Relaxed crystal structures

SnBr2 (P4322), relaxed in r2SCAN+rVV10:
{"group": "P4_322", "cell": {"a": 6.083, "c": 11.464}, "sites": [["Sn", "4c", 0.2469, 0.2469, 0.625], ["Br", "8d", 0.2005, 0.2515, 0.3663]]}

SnBr2 (C2221), relaxed in r2SCAN+rVV10:
{"group": "C222_1", "cell": {"a": 7.384, "b": 10.523, "c": 10.404}, "sites": [["Sn", "4a", 0.171, 0, 0], ["Sn", "4b", 0, 0.7112, 0.25], ["Br", "8c", 0.0772, 0.3155, 0.4727], ["Br", "8c", 0.2551, 0.4678, 0.7796]]}

SnBr2 (Pmn21), relaxed in r2SCAN+rVV10:
{"group": "Pmn2_1", "cell": {"a": 13.674, "b": 6.488, "c": 6.858}, "sites": [["Sn", "2a", 0, 0.263, 0.005], ["Sn", "4b", 0.1675, 0.7567, 0.4608], ["Br", "2a", 0, 0.5793, 0.6478], ["Br", "2a", 0, 0.8664, 0.1713], ["Br", "4b", 0.1412, 0.1095, 0.7575], ["Br", "4b", 0.2, 0.3707, 0.2656]]}

SnBr2 (C2/m), relaxed in rVV10:
{"group": "C2/m", "cell": {"a": 13.285, "b": 4.312, "c": 10.118, "beta": 92.23}, "sites": [["Sn", "2a", 0, 0, 0], ["Sn", "4i", 0.2691, 0, 0.3021], ["Br", "4i", 0.9264, 0, 0.2789], ["Br", "4i", 0.6507, 0, 0.0698], ["Br", "4i", 0.6409, 0, 0.4347]]}

SnBr2 (C2/m), relaxed in r2SCAN+rVV10:
{"group": "C2/m", "cell": {"a": 13.149, "b": 4.261, "c": 10.034, "beta": 91.84}, "sites": [["Sn", "2a", 0, 0, 0], ["Sn", "4i", 0.2691, 0, 0.3037], ["Br", "4i", 0.9233, 0, 0.2773], ["Br", "4i", 0.6477, 0, 0.0714], ["Br", "4i", 0.6431, 0, 0.4384]]}

SnBr2 (Pmn21), relaxed in rVV10:
{"group": "Pmn2_1", "cell": {"a": 4.482, "b": 7.503, "c": 5.983}, "sites": [["Sn", "2a", 0, 0.221, 0.035], ["Br", "2a", 0, 0.0726, 0.5806], ["Br", "2a", 0, 0.5652, 0.3632]]}

SnBr2 (Pbcn), relaxed in r2SCAN+rVV10:
{"group": "Pbcn", "cell": {"a": 7.266, "b": 8.194, "c": 7.263}, "sites": [["Sn", "4c", 0, 0.1451, 0.25], ["Br", "8d", 0.2703, 0.4137, 0.4196]]}
